Relaxed structures: F-43m ZnSe(111)B on R3m InSe(0001)

4 cells of ZnSe(111)B on 4 of InSe(0001), with [1-10] along [1-210]; the film is strained by +0.8% and +0.8% in the plane and −0.4% along its normal. The learned potential PET-MAD placed the film on the substrate, for up to three pairs of terminations. DFT then relaxed up to 6 Å on each side of the interface, with the rest of the substrate held and the rest of the film rigid, and the same atoms of each slab alone.

The interface (24 In, 52 Se and 28 Zn atoms), relaxed in r2SCAN+rVV10:
104
Lattice="8.044 0 0 -4.022 6.9663 0 0 0 60.48" pbc="T T F"
Se 0.005 0.006 7.71
Se 4.027 0.006 7.71
Se -2.006 3.489 7.71
Se 2.016 3.489 7.71
In 0.005 2.328 8.983
In 4.027 2.328 8.983
In -2.006 5.812 8.983
In 2.016 5.812 8.983
In 0 2.322 11.778
In 4.022 2.322 11.778
In -2.011 5.805 11.778
In 2.011 5.805 11.778
Se 0 0 13.049
Se 4.022 0 13.049
Se -2.011 3.483 13.049
Se 2.011 3.483 13.049
Se 0 2.322 16.153
Se 4.022 2.322 16.153
Se -2.011 5.805 16.153
Se 2.011 5.805 16.153
In 2.011 1.161 17.423
In 6.033 1.161 17.423
In 0 4.644 17.423
In 4.022 4.644 17.423
In 2.011 1.161 20.211
In 6.033 1.161 20.211
In 0 4.644 20.211
In 4.022 4.644 20.211
Se 0 2.322 21.481
Se 4.022 2.322 21.481
Se -2.011 5.805 21.481
Se 2.011 5.805 21.481
Se 2.011 1.161 24.585
Se 6.033 1.161 24.585
Se 0 4.644 24.585
Se 4.022 4.644 24.585
In 2.01 3.494 25.849
In 0.007 6.963 25.849
In 6.031 3.485 25.875
In 4.012 6.963 25.851
In 2.012 3.616 28.635
In 0.114 6.91 28.635
In 3.913 6.912 28.639
In -2.01 3.494 28.673
Se 2.017 1.168 29.68
Se 6.035 1.179 29.973
Se -0.004 4.647 29.971
Se 4.03 4.647 29.972
Zn 2.028 1.2 32.151
Se 2.014 5.852 33.015
Se 0.07 2.329 33.112
Se 3.968 2.336 33.122
Se -2.008 5.91 33.113
Zn -1.994 3.522 33.872
Zn 2.019 3.665 34.031
Zn 0.119 6.942 34.031
Zn 3.914 6.94 34.029
Se -2.014 3.535 36.329
Se -0.004 0.051 36.453
Se 4.022 0.051 36.455
Se 2.008 3.538 36.454
Zn 2.009 1.213 37.215
Zn 6.031 1.213 37.215
Zn -0.002 4.696 37.215
Zn 4.02 4.696 37.215
Se 2.01 1.213 39.662
Se 6.032 1.213 39.662
Se -0.001 4.696 39.662
Se 4.021 4.696 39.662
Zn -0.002 2.374 40.461
Zn 4.02 2.374 40.461
Zn -2.013 5.857 40.461
Zn 2.009 5.857 40.461
Se -0.001 2.374 42.908
Se 4.021 2.374 42.908
Se -2.012 5.857 42.908
Se 2.01 5.857 42.908
Zn -0.002 0.052 43.708
Zn 4.02 0.052 43.708
Zn -2.013 3.535 43.708
Zn 2.009 3.535 43.708
Se -0.001 0.052 46.155
Se 4.021 0.052 46.155
Se -2.012 3.535 46.155
Se 2.01 3.535 46.155
Zn 2.009 1.213 46.954
Zn 6.031 1.213 46.954
Zn -0.002 4.696 46.954
Zn 4.02 4.696 46.954
Se 2.006 1.215 49.41
Se 6.027 1.22 49.396
Se -0.009 4.696 49.396
Se 4.02 4.697 49.396
Zn -0.014 2.382 50.239
Zn 4.026 2.383 50.238
Zn -2.016 5.849 50.238
Zn 2.006 5.861 50.157
Se 1.999 5.862 52.647
Se -0.174 2.473 52.689
Se 4.17 2.471 52.687
Se -2.024 5.677 52.688
Zn 0.13 0.14 52.753
Zn 3.868 0.137 52.752
Zn 1.997 3.378 52.755

The strained slab of F-43m ZnSe(111)B alone (28 Se and 28 Zn atoms), relaxed in r2SCAN+rVV10:
56
Lattice="8.044 0 0 -4.022 6.9663 0 0 0 33.6" pbc="T T F"
Zn 2.025 1.21 6.615
Se 2.016 5.865 7.24
Se 0.059 2.349 7.354
Se 3.978 2.354 7.364
Se -2.007 5.915 7.368
Zn -1.995 3.53 8.116
Zn 2.021 3.705 8.278
Zn 0.148 6.942 8.281
Zn 3.889 6.939 8.28
Se -2.008 3.541 10.575
Se 0.001 0.058 10.704
Se 4.027 0.057 10.705
Se 2.014 3.543 10.703
Zn 2.015 1.218 11.463
Zn 6.037 1.218 11.463
Zn 0.004 4.702 11.463
Zn 4.026 4.702 11.463
Se 2.015 1.219 13.91
Se 6.037 1.219 13.91
Se 0.004 4.702 13.91
Se 4.026 4.702 13.91
Zn 0.004 2.38 14.709
Zn 4.026 2.38 14.709
Zn -2.007 5.863 14.709
Zn 2.015 5.863 14.709
Se 0.004 2.38 17.156
Se 4.026 2.38 17.156
Se -2.007 5.863 17.156
Se 2.015 5.863 17.156
Zn 0.004 0.057 17.956
Zn 4.026 0.057 17.956
Zn -2.007 3.541 17.956
Zn 2.015 3.541 17.956
Se 0.004 0.058 20.403
Se 4.026 0.058 20.403
Se -2.007 3.541 20.403
Se 2.015 3.541 20.403
Zn 2.015 1.218 21.202
Zn 6.037 1.218 21.202
Zn 0.004 4.702 21.202
Zn 4.026 4.702 21.202
Se 6.033 1.226 23.644
Se -0.003 4.702 23.644
Se 4.026 4.702 23.644
Se 2.012 1.22 23.658
Zn 2.012 5.866 24.405
Zn -0.008 2.388 24.487
Zn 4.032 2.389 24.486
Zn -2.01 5.854 24.486
Se -0.169 2.478 26.936
Se 4.176 2.477 26.935
Se -2.018 5.683 26.936
Se 2.005 5.868 26.895
Zn 0.136 0.145 27.001
Zn 3.874 0.143 27
Zn 2.003 3.384 27.002

The interface (24 In, 52 Se and 28 Zn atoms), relaxed in r2SCAN+rVV10:
104
Lattice="8.044 0 0 -4.022 6.9663 0 0 0 61.44" pbc="T T F"
Se 0.005 0.006 6.881
Se 4.027 0.006 6.881
Se -2.006 3.489 6.881
Se 2.016 3.489 6.881
In 0.005 2.328 8.154
In 4.027 2.328 8.154
In -2.006 5.812 8.154
In 2.016 5.812 8.154
In 0 2.322 10.95
In 4.022 2.322 10.95
In -2.011 5.805 10.95
In 2.011 5.805 10.95
Se 0 0 12.22
Se 4.022 0 12.22
Se -2.011 3.483 12.22
Se 2.011 3.483 12.22
Se 0 2.322 15.324
Se 4.022 2.322 15.324
Se -2.011 5.805 15.324
Se 2.011 5.805 15.324
In 2.011 1.161 16.594
In 6.033 1.161 16.594
In 0 4.644 16.594
In 4.022 4.644 16.594
In 2.011 1.161 19.382
In 6.033 1.161 19.382
In 0 4.644 19.382
In 4.022 4.644 19.382
Se 0 2.322 20.652
Se 4.022 2.322 20.652
Se -2.011 5.805 20.652
Se 2.011 5.805 20.652
Se 2.011 1.161 23.757
Se 6.033 1.161 23.757
Se 0 4.644 23.757
Se 4.022 4.644 23.757
In 4.021 0.001 25.019
In 8.042 0.001 25.018
In 2.01 3.484 25.019
In 6.031 3.484 25.031
In 0.008 0.001 27.797
In 4.021 0.002 27.797
In -2.01 3.483 27.83
In 2.014 3.477 27.798
Se 6.039 1.142 29.072
Se 2.016 1.159 29.063
Se 0.02 4.651 29.071
Se 4.01 4.652 29.075
Se -0.037 2.354 32.062
Se 4.075 2.352 32.061
Se -2.001 5.761 32.061
Zn -2.002 3.489 33.025
Zn 0.458 0.265 33.069
Zn 3.584 0.263 33.071
Zn 2.021 2.971 33.069
Se 2.02 3.51 35.445
Se 0.027 6.964 35.446
Se 4.015 6.965 35.446
Se -2.002 3.491 35.474
Zn 6.045 1.192 36.245
Zn -0.009 4.639 36.245
Zn 4.053 4.64 36.245
Zn 2.023 1.168 36.258
Se 2.016 1.171 38.694
Se 6.038 1.171 38.694
Se 0.005 4.655 38.694
Se 4.027 4.655 38.694
Zn 0.005 2.332 39.493
Zn 4.027 2.332 39.493
Zn -2.006 5.815 39.493
Zn 2.016 5.815 39.493
Se 0.005 2.333 41.94
Se 4.027 2.333 41.94
Se -2.006 5.816 41.94
Se 2.016 5.816 41.94
Zn 0.005 0.01 42.739
Zn 4.027 0.01 42.739
Zn -2.006 3.493 42.739
Zn 2.016 3.493 42.739
Se 0.005 0.01 45.187
Se 4.027 0.01 45.187
Se -2.006 3.494 45.187
Se 2.016 3.494 45.187
Zn 2.016 1.171 45.986
Zn 6.038 1.171 45.986
Zn 0.005 4.654 45.986
Zn 4.027 4.654 45.986
Se 2.016 1.171 48.433
Se 6.038 1.171 48.433
Se 0.005 4.655 48.433
Se 4.027 4.655 48.433
Zn -2.001 5.812 49.07
Zn 0.004 2.328 49.231
Zn 4.027 2.321 49.227
Zn 2.019 5.851 49.396
Se -2.04 5.709 51.429
Se 0.061 2.256 51.697
Se 3.955 2.29 51.718
Zn 6.055 3.418 51.831
Zn 1.984 3.672 52.02
Se 1.98 6.035 51.979
Zn -3.777 6.837 52.823
Zn 3.447 0.092 52.871
Se 1.818 0.352 54.573

The strained slab of F-43m ZnSe(111)B alone (28 Se and 28 Zn atoms), relaxed in r2SCAN+rVV10:
56
Lattice="8.044 0 0 -4.022 6.9663 0 0 0 35.84" pbc="T T F"
Se -0.026 2.361 6.659
Se 4.085 2.357 6.66
Se -1.99 5.767 6.659
Zn -1.991 3.495 7.631
Zn 0.475 0.275 7.677
Zn 3.587 0.274 7.681
Zn 2.03 2.968 7.678
Se -0.001 0.001 10.051
Se 4.054 0.001 10.055
Se -1.995 3.494 10.08
Se 2.027 3.512 10.053
Zn 2.028 1.17 10.868
Zn 6.051 1.194 10.854
Zn -0.003 4.642 10.854
Zn 4.059 4.642 10.854
Se 2.024 1.169 13.303
Se 6.046 1.169 13.303
Se 0.013 4.652 13.303
Se 4.035 4.652 13.303
Zn 0.012 2.329 14.102
Zn 4.034 2.329 14.102
Zn -1.999 5.812 14.102
Zn 2.023 5.812 14.102
Se 0.013 2.33 16.549
Se 4.035 2.33 16.549
Se -1.998 5.813 16.549
Se 2.024 5.813 16.549
Zn 0.012 0.007 17.348
Zn 4.034 0.007 17.348
Zn -1.999 3.49 17.348
Zn 2.023 3.49 17.348
Se 0.013 0.008 19.795
Se 4.035 0.008 19.795
Se -1.998 3.491 19.795
Se 2.024 3.491 19.795
Zn 2.023 1.168 20.595
Zn 6.045 1.168 20.595
Zn 0.012 4.652 20.595
Zn 4.034 4.652 20.595
Se 2.024 1.169 23.042
Se 6.046 1.169 23.042
Se 0.013 4.652 23.042
Se 4.035 4.652 23.042
Zn -1.994 5.809 23.678
Zn 0.011 2.325 23.84
Zn 4.034 2.318 23.836
Zn 2.026 5.848 24.005
Se -2.033 5.707 26.038
Se 0.068 2.253 26.306
Se 3.963 2.288 26.326
Zn 6.062 3.415 26.44
Zn 1.991 3.669 26.629
Se 1.987 6.032 26.588
Zn -3.77 6.834 27.432
Zn 3.455 0.09 27.48
Se 1.825 0.349 29.181
